Relaxed crystal structures

Cu2S (Fm-3m), no spin, relaxed in r2SCAN:
{"group": "Fm-3m", "cell": {"a": 5.529}, "sites": [["Cu", "8c", 0.25, 0.25, 0.25], ["S", "4a", 0, 0, 0]]}

Sb2S3 (Pnma), relaxed in r2SCAN:
{"group": "Pnma", "cell": {"a": 11.858, "b": 3.845, "c": 11.404}, "sites": [["Sb", "4c", 0.5348, 0.25, 0.1734], ["Sb", "4c", 0.642, 0.75, 0.466], ["S", "4c", 0.6244, 0.75, 0.0619], ["S", "4c", 0.6994, 0.25, 0.3121], ["S", "4c", 0.4522, 0.75, 0.3798]]}

Cu2S (C2/c), relaxed in r2SCAN:
{"group": "C2/c", "cell": {"a": 4.013, "b": 6.77, "c": 8.069, "beta": 117.08}, "sites": [["Cu", "4a", 0, 0, 0], ["Cu", "4e", 0, 0.7661, 0.25], ["S", "4e", 0, 0.1167, 0.25]]}

Cu2S (P-1), relaxed in r2SCAN:
{"group": "P-1", "cell": {"a": 4.002, "b": 3.926, "c": 14.33, "alpha": 90.6, "beta": 88.58, "gamma": 120.02}, "sites": [["Cu", "1a", 0, 0, 0], ["Cu", "1f", 0.5, 0, 0.5], ["Cu", "2i", 0.5111, -0.0095, 0.2494], ["Cu", "2i", 0.5174, 0.5315, 0.1231], ["Cu", "2i", 0.5009, 0.4965, 0.3755], ["S", "2i", 0.8696, 0.2316, 0.1249], ["S", "2i", 0.1564, 0.8218, 0.3756]]}

Cu2S (C2/c), relaxed in r2SCAN:
{"group": "C2/c", "cell": {"a": 3.999, "b": 6.802, "c": 21.778, "beta": 99.54}, "sites": [["Cu", "4a", 0, 0, 0], ["Cu", "8f", 0.3374, 0.7534, 0.0831], ["Cu", "8f", 0.1571, 0.0057, 0.1671], ["Cu", "4e", 0, 0.2367, 0.25], ["S", "8f", 0.3412, 0.0906, 0.083], ["S", "4e", 0, 0.8863, 0.25]]}

Cu2S (C2), no spin, relaxed in r2SCAN:
{"group": "C2", "cell": {"a": 3.95, "b": 6.892, "c": 14.379, "beta": 88.72}, "sites": [["S", "2a", 0, 0, 0], ["Cu", "2a", 0, 0.6545, 0], ["Cu", "4c", 0.7663, 0.8822, 0.1253], ["S", "4c", 0.4683, 0.8336, 0.2512], ["Cu", "4c", 0.9887, 0.6588, 0.2515], ["Cu", "4c", 0.5147, 0.6565, 0.3747], ["S", "2b", 0, 0.9828, 0.5], ["Cu", "2b", 0, 0.6531, 0.5]]}

CuSbS2 (C2/c), no spin, relaxed in r2SCAN:
{"group": "C2/c", "cell": {"a": 11.772, "b": 4.745, "c": 12.62, "beta": 101.86}, "sites": [["Cu", "4a", 0, 0, 0], ["Cu", "4e", 0, 0.5167, 0.25], ["Sb", "8f", 0.2495, 0.4378, 0.62], ["S", "8f", 0.1317, 0.7876, 0.6965], ["S", "8f", 0.0965, 0.7341, 0.408]]}
